Relaxed structures: Amm2 BaTiO3(100) on I-42m Cu2CdSiTe4(001)

5 cells of BaTiO3(100) on 2 of Cu2CdSiTe4(001), with [031] along [110]; the film is strained by −3.4% and −3.7% in the plane and +2.7% along its normal. The learned potential PET-MAD placed the film on the substrate, for up to three pairs of terminations. DFT then relaxed up to 6 Å on each side of the interface, with the rest of the substrate held and the rest of the film rigid, and the same atoms of each slab alone.

The interface (25 Ba, 8 Cd, 16 Cu, 75 O, 8 Si, 32 Te and 25 Ti atoms), relaxed in r2SCAN+rVV10:
189
Lattice="6.1193 6.1193 0 -6.1193 6.1193 0 0 0 56" pbc="T T F"
Te -1.181 1.543 6.958
Te 1.202 4.6 6.955
Cu -3.065 6.151 6.95
Cu 3.054 6.152 6.95
Te -1.181 7.663 6.958
Te 1.202 10.719 6.955
Cd 3.054 3.055 8.495
Cd 3.054 9.174 8.495
Si -0.002 0.001 8.59
Si -0.002 6.121 8.59
Te -1.428 4.713 10.159
Te 4.691 4.713 10.159
Te -4.696 7.525 10.164
Te 1.423 7.525 10.164
Cu 0 3.06 11.512
Cu -3.06 6.119 11.512
Cu 3.06 6.119 11.512
Cu 0 9.179 11.512
Te -1.655 1.655 12.868
Te -4.465 4.465 12.868
Te 1.655 4.465 12.868
Te -1.655 7.774 12.868
Cd 0 0 14.459
Si -3.06 3.06 14.459
Si 3.06 3.06 14.459
Cd 0 6.119 14.459
Te 1.655 1.655 16.05
Te -1.655 4.465 16.05
Te 4.465 4.465 16.05
Te 1.655 7.774 16.05
Cu 0 3.06 17.406
Cu -3.06 6.119 17.406
Cu 3.06 6.119 17.406
Cu 0 9.179 17.406
Te -1.405 1.405 18.762
Te -4.714 4.714 18.762
Te 1.405 4.714 18.762
Te -1.405 7.524 18.762
Si 0 0 20.353
Cd -3.06 3.06 20.353
Cd 3.06 3.06 20.353
Si 0 6.119 20.353
Te 1.405 1.405 21.944
Te -1.405 4.714 21.944
Te 4.714 4.714 21.944
Te 1.405 7.524 21.944
Cu 0 3.06 23.3
Cu -3.06 6.119 23.3
Cu 3.06 6.119 23.3
Cu 0 9.179 23.3
Te -1.633 7.756 24.638
Te 1.635 10.599 24.639
Te -1.635 1.64 24.669
Te 1.632 4.482 24.667
Si -3.013 3.13 26.213
Si -3.107 9.109 26.204
Cd 0.002 6.145 26.319
Cd -0.002 12.212 26.31
Te 4.295 4.47 27.828
Te 1.823 7.769 27.842
Te -1.756 4.586 27.869
Te -4.364 7.654 27.857
Cu 0.001 3.06 28.765
Cu -0.019 9.168 28.842
O -0.002 3.031 30.739
O -3.675 4.245 30.8
O 2.426 4.264 30.845
O -1.228 5.503 30.841
O 4.894 5.502 30.839
O -4.902 6.69 30.835
O 1.214 6.692 30.835
O -2.455 7.946 30.806
Ti 1.892 8.599 30.84
O -0.002 9.157 30.775
Ti -3.082 6.165 30.91
O 3.689 7.93 30.851
Ti -1.931 9.828 30.85
Ti -0.637 1.187 30.966
Ti 0.576 4.972 30.959
O -0.609 1.231 32.843
Ba 1.819 2.454 32.795
Ba -1.854 3.681 32.792
O 0.586 4.885 32.847
O -3.072 6.12 32.812
Ba 3.039 6.126 32.81
Ba -0.625 7.379 32.777
O 1.825 8.563 32.844
O -1.85 9.792 32.841
Ba 0.6 10.99 32.778
Ti -0.633 1.235 34.922
O -0.011 3.056 34.886
O -3.677 4.283 34.875
O 2.433 4.282 34.882
Ti 0.589 4.911 34.917
O -1.236 5.508 34.88
O 4.887 5.507 34.879
Ti -3.08 6.133 34.909
O -4.903 6.725 34.88
O 1.211 6.725 34.881
O -2.462 7.95 34.875
O 3.668 7.95 34.882
Ti 1.814 8.581 34.867
O -0.01 9.177 34.881
Ti -1.856 9.804 34.87
O -0.62 1.217 36.909
Ba 1.814 2.462 36.909
Ba -1.857 3.685 36.909
O 0.604 4.888 36.909
O -3.068 6.112 36.909
Ba 3.038 6.133 36.909
Ba -0.633 7.357 36.909
O 1.827 8.56 36.909
O -1.844 9.784 36.909
Ba 0.59 11.029 36.909
Ti -0.655 1.269 38.949
O 0.007 3.031 38.949
O -3.665 4.255 38.949
O 2.457 4.265 38.949
Ti 0.569 4.941 38.949
O -1.214 5.489 38.949
O 4.902 5.479 38.949
Ti -3.102 6.164 38.949
O -4.886 6.713 38.949
O 1.231 6.703 38.949
O -2.441 7.926 38.949
O 3.681 7.937 38.949
Ti 1.793 8.612 38.949
O 0.01 9.161 38.949
Ti -1.878 9.836 38.949
O -0.62 1.217 40.989
Ba 1.814 2.462 40.989
Ba -1.857 3.685 40.989
O 0.604 4.888 40.989
O -3.068 6.112 40.989
Ba 3.038 6.133 40.989
Ba -0.633 7.357 40.989
O 1.827 8.56 40.989
O -1.844 9.784 40.989
Ba 0.59 11.029 40.989
Ti -0.655 1.269 43.029
O 0.007 3.031 43.029
O -3.665 4.255 43.029
O 2.457 4.265 43.029
Ti 0.569 4.941 43.029
O -1.214 5.489 43.029
O 4.902 5.479 43.029
Ti -3.102 6.164 43.029
O -4.886 6.713 43.029
O 1.231 6.703 43.029
O -2.441 7.926 43.029
O 3.681 7.937 43.029
Ti 1.793 8.612 43.029
O 0.01 9.161 43.029
Ti -1.878 9.836 43.029
O -0.623 1.221 45.046
Ba 1.819 2.455 45.043
Ba -1.853 3.679 45.043
O 0.601 4.892 45.046
O -3.071 6.116 45.046
Ba 3.043 6.126 45.043
Ba -0.629 7.35 45.043
O 1.825 8.564 45.046
O -1.847 9.788 45.046
Ba 0.595 11.022 45.043
Ti -0.623 1.219 47.14
O -0.011 3.062 47.128
O -3.683 4.286 47.128
O 2.436 4.287 47.127
Ti 0.601 4.891 47.14
O -1.236 5.51 47.127
O 4.884 5.51 47.128
Ti -3.071 6.115 47.14
O -4.908 6.734 47.127
O 1.213 6.734 47.128
O -2.459 7.958 47.128
O 3.659 7.958 47.127
Ti 1.825 8.562 47.14
O -0.012 9.182 47.127
Ti -1.847 9.786 47.14
O -0.624 1.224 49.077
Ba 1.822 2.447 49.076
Ba -1.849 3.671 49.076
O 0.6 4.896 49.077
O -3.072 6.119 49.077
Ba 3.046 6.118 49.076
Ba -0.625 7.342 49.076
O 1.824 8.567 49.077
O -1.848 9.791 49.077
Ba 0.598 11.014 49.076

The strained slab of Amm2 BaTiO3(100) alone (25 Ba, 75 O and 25 Ti atoms), relaxed in r2SCAN+rVV10:
125
Lattice="6.1193 6.1193 0 -6.1193 6.1193 0 0 0 32" pbc="T T F"
O 0.038 3.099 6.869
O -3.633 4.323 6.869
O 2.488 4.317 6.868
O -1.183 5.541 6.868
O 4.933 5.547 6.869
O -4.855 6.765 6.868
O 1.262 6.771 6.868
O -2.409 7.994 6.869
O 3.712 7.989 6.868
O 0.04 9.213 6.868
Ti -0.683 1.203 6.994
Ti 0.54 4.874 6.994
Ti -3.131 6.099 6.994
Ti 1.764 8.546 6.994
Ti -1.907 9.77 6.994
Ba 1.811 2.453 8.839
Ba -1.861 3.676 8.838
Ba 3.035 6.124 8.839
Ba -0.637 7.347 8.839
Ba 0.587 11.019 8.839
O -0.625 1.233 8.905
O 0.599 4.904 8.905
O -3.073 6.128 8.905
O 1.822 8.576 8.905
O -1.849 9.799 8.905
O -0.017 3.062 10.947
O -3.689 4.286 10.947
O 2.431 4.289 10.947
O -1.241 5.512 10.947
O 4.878 5.51 10.947
O -4.912 6.736 10.947
O 1.207 6.734 10.947
O -2.465 7.957 10.947
O 3.655 7.96 10.947
O -0.017 9.184 10.947
Ti -0.637 1.237 10.959
Ti 0.587 4.909 10.959
Ti -3.085 6.133 10.96
Ti 1.811 8.581 10.959
Ti -1.861 9.804 10.959
O -0.627 1.221 12.973
Ba 1.808 2.466 12.974
Ba -1.864 3.689 12.974
O 0.597 4.892 12.973
O -3.075 6.116 12.973
Ba 3.032 6.137 12.974
Ba -0.64 7.361 12.974
O 1.821 8.564 12.973
O -1.851 9.788 12.973
Ba 0.584 11.033 12.974
Ti -0.661 1.273 15.013
O 0 3.035 15.013
O -3.671 4.259 15.013
O 2.451 4.269 15.013
Ti 0.563 4.944 15.013
O -1.221 5.493 15.013
O 4.896 5.483 15.013
Ti -3.109 6.168 15.013
O -4.892 6.717 15.013
O 1.224 6.706 15.013
O -2.447 7.93 15.013
O 3.674 7.941 15.013
Ti 1.787 8.616 15.013
O 0.003 9.165 15.013
Ti -1.885 9.84 15.013
O -0.627 1.221 17.053
Ba 1.808 2.466 17.053
Ba -1.864 3.689 17.053
O 0.597 4.892 17.053
O -3.075 6.116 17.053
Ba 3.032 6.137 17.053
Ba -0.64 7.361 17.053
O 1.821 8.564 17.053
O -1.851 9.788 17.053
Ba 0.584 11.033 17.053
Ti -0.661 1.273 19.093
O 0 3.035 19.093
O -3.671 4.259 19.093
O 2.451 4.269 19.093
Ti 0.563 4.944 19.093
O -1.221 5.493 19.093
O 4.896 5.483 19.093
Ti -3.109 6.168 19.093
O -4.892 6.717 19.093
O 1.224 6.706 19.093
O -2.447 7.93 19.093
O 3.674 7.941 19.093
Ti 1.787 8.616 19.093
O 0.003 9.165 19.093
Ti -1.885 9.84 19.093
O -0.629 1.225 21.11
Ba 1.812 2.459 21.107
Ba -1.859 3.682 21.107
O 0.594 4.896 21.11
O -3.077 6.12 21.11
Ba 3.036 6.13 21.107
Ba -0.635 7.354 21.107
O 1.818 8.568 21.11
O -1.853 9.792 21.11
Ba 0.588 11.026 21.107
Ti -0.63 1.223 23.204
O -0.018 3.066 23.192
O -3.689 4.29 23.192
O 2.429 4.29 23.191
Ti 0.594 4.895 23.204
O -1.243 5.514 23.191
O 4.878 5.514 23.192
Ti -3.077 6.118 23.204
O -4.914 6.738 23.191
O 1.206 6.738 23.192
O -2.465 7.962 23.192
O 3.653 7.962 23.191
Ti 1.818 8.566 23.204
O -0.019 9.186 23.191
Ti -1.854 9.79 23.204
O -0.631 1.228 25.141
Ba 1.816 2.451 25.14
Ba -1.856 3.674 25.14
O 0.593 4.9 25.141
O -3.078 6.123 25.141
Ba 3.039 6.122 25.14
Ba -0.632 7.346 25.14
O 1.817 8.571 25.141
O -1.855 9.795 25.141
Ba 0.592 11.018 25.14

The interface (25 Ba, 8 Cd, 16 Cu, 75 O, 8 Si, 32 Te and 25 Ti atoms), relaxed in r2SCAN+rVV10:
189
Lattice="6.1193 6.1193 0 -6.1193 6.1193 0 0 0 56" pbc="T T F"
Cu -3.065 6.151 6.75
Cu 3.054 6.152 6.75
Te -1.181 1.543 6.757
Te 1.202 4.6 6.754
Te -1.181 7.663 6.757
Te 1.202 10.719 6.754
Cd 3.054 3.055 8.294
Cd 3.054 9.174 8.294
Si -0.002 0.001 8.389
Si -0.002 6.121 8.389
Te -1.428 4.713 9.958
Te 4.691 4.713 9.958
Te -4.696 7.525 9.963
Te 1.423 7.525 9.963
Cu 0 3.06 11.312
Cu -3.06 6.119 11.312
Cu 3.06 6.119 11.312
Cu 0 9.179 11.312
Te -1.655 1.655 12.668
Te -4.465 4.465 12.668
Te 1.655 4.465 12.668
Te -1.655 7.774 12.668
Cd 0 0 14.258
Si -3.06 3.06 14.258
Si 3.06 3.06 14.258
Cd 0 6.119 14.258
Te 1.655 1.655 15.85
Te -1.655 4.465 15.85
Te 4.465 4.465 15.85
Te 1.655 7.774 15.85
Cu 0 3.06 17.206
Cu -3.06 6.119 17.206
Cu 3.06 6.119 17.206
Cu 0 9.179 17.206
Te -1.405 1.405 18.561
Te -4.714 4.714 18.561
Te 1.405 4.714 18.561
Te -1.405 7.524 18.561
Si 0 0 20.152
Cd -3.06 3.06 20.152
Cd 3.06 3.06 20.152
Si 0 6.119 20.152
Te 1.405 1.405 21.744
Te -1.405 4.714 21.744
Te 4.714 4.714 21.744
Te 1.405 7.524 21.744
Cu 0 3.06 23.099
Cu -3.06 6.119 23.099
Cu 3.06 6.119 23.099
Cu 0 9.179 23.099
Te -1.608 1.612 24.417
Te 1.612 4.498 24.415
Te -1.657 7.792 24.453
Te 1.653 10.566 24.456
Si -3.011 3.012 25.994
Si 3 3.09 26
Cd -6.099 6.125 26.09
Cd -0.037 6.095 26.068
Cu -0.004 9.177 27.46
Te -1.728 4.451 27.599
Te 1.842 7.625 27.637
Te -4.386 7.758 27.614
Te 4.257 4.591 27.66
Cu -0.044 2.993 28.821
O -0.065 2.948 30.69
Ba 2.384 4.166 30.982
Ba -1.295 5.393 31.019
Ba -4.948 6.63 31.006
Ba 3.617 7.859 30.985
Ba -0.061 9.07 30.979
O -3.752 4.171 31.076
O 4.847 5.398 31.055
O 1.155 6.624 31.053
O -2.489 7.85 31.076
O -0.662 1.141 32.948
Ti -3.742 4.175 32.95
O 0.544 4.759 32.946
Ti 4.833 5.399 32.942
Ti 1.164 6.627 32.941
Ti -2.503 7.851 32.95
O 1.751 2.348 32.95
O -1.873 3.553 32.952
O -3.121 6.01 33.014
O 3 6.011 32.998
O -0.672 7.234 33.014
O 1.776 8.45 33.007
O -1.897 9.69 33.006
O 0.552 10.905 33.014
Ti -0.062 2.952 33.151
O -0.059 2.948 35.016
O -3.714 4.162 35.101
Ba 2.422 4.197 35.07
Ba -1.305 5.443 35.072
O 4.841 5.411 35.095
Ba -4.944 6.591 35.073
O 1.162 6.598 35.096
O -2.521 7.849 35.1
Ba 3.568 7.835 35.07
Ba -0.065 9.076 35.067
O -0.653 1.084 37.104
O 1.798 2.319 37.104
Ti -0.09 2.994 37.104
O -1.874 3.543 37.104
Ti -3.762 4.218 37.104
O 0.571 4.756 37.104
Ti 4.805 5.442 37.104
O -3.1 5.98 37.104
O 3.022 5.99 37.104
Ti 1.134 6.666 37.104
O -0.65 7.214 37.104
Ti -2.538 7.889 37.104
O 1.795 8.428 37.104
O -1.877 9.651 37.104
O 0.574 10.886 37.104
O -0.056 2.942 39.143
O -3.728 4.166 39.143
Ba 2.379 4.187 39.144
Ba -1.293 5.411 39.144
O 4.839 5.39 39.143
Ba -4.964 6.634 39.144
O 1.168 6.614 39.143
O -2.504 7.837 39.143
Ba 3.602 7.858 39.144
Ba -0.069 9.082 39.144
O -0.653 1.084 41.184
O 1.798 2.319 41.184
Ti -0.09 2.994 41.184
O -1.874 3.543 41.184
Ti -3.762 4.218 41.184
O 0.571 4.756 41.184
Ti 4.805 5.442 41.184
O -3.1 5.98 41.184
O 3.022 5.99 41.184
Ti 1.134 6.666 41.184
O -0.65 7.214 41.184
Ti -2.538 7.889 41.184
O 1.795 8.428 41.184
O -1.877 9.651 41.184
O 0.574 10.886 41.184
O -0.056 2.942 43.223
O -3.728 4.166 43.223
Ba 2.379 4.187 43.224
Ba -1.293 5.411 43.224
O 4.839 5.39 43.223
Ba -4.964 6.634 43.224
O 1.168 6.614 43.223
O -2.504 7.837 43.223
Ba 3.602 7.858 43.224
Ba -0.069 9.082 43.224
O -0.665 1.11 45.25
O 1.783 2.335 45.249
Ti -0.073 2.959 45.231
O -1.889 3.559 45.249
Ti -3.745 4.182 45.231
O 0.558 4.782 45.25
Ti 4.822 5.406 45.231
O -3.113 6.005 45.25
O 3.007 6.007 45.249
Ti 1.151 6.63 45.231
O -0.665 7.231 45.249
Ti -2.521 7.854 45.231
O 1.782 8.453 45.25
O -1.889 9.677 45.25
O 0.559 10.902 45.249
O -0.057 2.945 47.284
O -3.729 4.169 47.284
Ba 2.381 4.182 47.342
Ba -1.291 5.406 47.342
O 4.838 5.393 47.284
Ba -4.962 6.63 47.342
O 1.167 6.616 47.284
O -2.505 7.84 47.284
Ba 3.605 7.854 47.342
Ba -0.067 9.077 47.342
Ti -0.095 3.006 49.197
Ti -3.766 4.229 49.197
Ti 4.801 5.453 49.197
Ti 1.129 6.677 49.197
Ti -2.542 7.901 49.197
O -0.639 1.054 49.332
O 1.814 2.281 49.337
O -1.857 3.505 49.337
O 0.584 4.726 49.332
O -3.087 5.95 49.332
O 3.038 5.953 49.337
O -0.633 7.177 49.337
O 1.808 8.398 49.332
O -1.863 9.621 49.332
O 0.59 10.848 49.337

The strained slab of Amm2 BaTiO3(100) alone (25 Ba, 75 O and 25 Ti atoms), relaxed in r2SCAN+rVV10:
125
Lattice="6.1193 6.1193 0 -6.1193 6.1193 0 0 0 32" pbc="T T F"
O -0.064 2.946 6.851
O -3.735 4.17 6.851
Ba 2.382 4.171 6.857
Ba -1.29 5.394 6.857
O 4.832 5.394 6.851
Ba -4.961 6.618 6.857
O 1.16 6.617 6.851
O -2.511 7.841 6.851
Ba 3.606 7.842 6.857
Ba -0.066 9.066 6.857
O -0.674 1.11 8.806
O 1.773 2.334 8.806
Ti -0.068 2.948 8.793
O -1.898 3.558 8.806
Ti -3.739 4.171 8.793
O 0.55 4.782 8.806
Ti 4.828 5.395 8.793
O -3.122 6.005 8.806
O 2.997 6.006 8.806
Ti 1.156 6.619 8.793
O -0.674 7.23 8.806
Ti -2.516 7.843 8.793
O 1.774 8.453 8.806
O -1.898 9.677 8.806
O 0.55 10.901 8.806
O -0.062 2.942 10.878
O -3.733 4.165 10.878
Ba 2.379 4.176 10.886
Ba -1.292 5.4 10.886
O 4.834 5.389 10.878
Ba -4.964 6.624 10.886
O 1.162 6.613 10.878
O -2.509 7.837 10.878
Ba 3.603 7.848 10.886
Ba -0.069 9.072 10.886
O -0.656 1.08 12.906
O 1.794 2.314 12.906
Ti -0.094 2.99 12.906
O -1.877 3.538 12.906
Ti -3.765 4.213 12.906
O 0.568 4.752 12.906
Ti 4.802 5.437 12.906
O -3.104 5.975 12.906
O 3.018 5.986 12.906
Ti 1.13 6.661 12.906
O -0.653 7.21 12.906
Ti -2.541 7.885 12.906
O 1.792 8.423 12.906
O -1.88 9.647 12.906
O 0.57 10.881 12.906
O -0.059 2.937 14.946
O -3.731 4.161 14.946
Ba 2.375 4.182 14.946
Ba -1.296 5.406 14.946
O 4.836 5.385 14.946
Ba -4.968 6.63 14.946
O 1.164 6.609 14.946
O -2.507 7.833 14.946
Ba 3.599 7.854 14.946
Ba -0.072 9.077 14.946
O -0.656 1.08 16.986
O 1.794 2.314 16.986
Ti -0.094 2.99 16.986
O -1.877 3.538 16.986
Ti -3.765 4.213 16.986
O 0.568 4.752 16.986
Ti 4.802 5.437 16.986
O -3.104 5.975 16.986
O 3.018 5.986 16.986
Ti 1.13 6.661 16.986
O -0.653 7.21 16.986
Ti -2.541 7.885 16.986
O 1.792 8.423 16.986
O -1.88 9.647 16.986
O 0.57 10.881 16.986
O -0.059 2.937 19.026
O -3.731 4.161 19.026
Ba 2.375 4.182 19.026
Ba -1.296 5.406 19.026
O 4.836 5.385 19.026
Ba -4.968 6.63 19.026
O 1.164 6.609 19.026
O -2.507 7.833 19.026
Ba 3.599 7.854 19.026
Ba -0.072 9.077 19.026
Ti -0.077 2.954 21.033
Ti -3.748 4.178 21.033
Ti 4.819 5.402 21.033
Ti 1.147 6.626 21.033
Ti -2.524 7.849 21.033
O -0.669 1.105 21.052
O 1.779 2.331 21.052
O -1.892 3.555 21.052
O 0.555 4.777 21.052
O -3.117 6.001 21.052
O 3.003 6.002 21.052
O -0.668 7.226 21.052
O 1.779 8.449 21.052
O -1.893 9.672 21.052
O 0.555 10.898 21.052
O -0.061 2.94 23.086
O -3.732 4.164 23.086
Ba 2.377 4.178 23.144
Ba -1.294 5.401 23.144
O 4.835 5.388 23.086
Ba -4.966 6.625 23.144
O 1.163 6.612 23.086
O -2.508 7.836 23.086
Ba 3.601 7.849 23.144
Ba -0.07 9.073 23.144
Ti -0.098 3.001 25
Ti -3.769 4.225 25
Ti 4.797 5.449 25
Ti 1.126 6.672 25
Ti -2.546 7.896 25
O -0.643 1.05 25.134
O 1.811 2.277 25.139
O -1.861 3.501 25.139
O 0.581 4.721 25.134
O -3.09 5.945 25.134
O 3.035 5.948 25.139
O -0.637 7.172 25.139
O 1.805 8.393 25.134
O -1.867 9.617 25.134
O 0.587 10.844 25.139
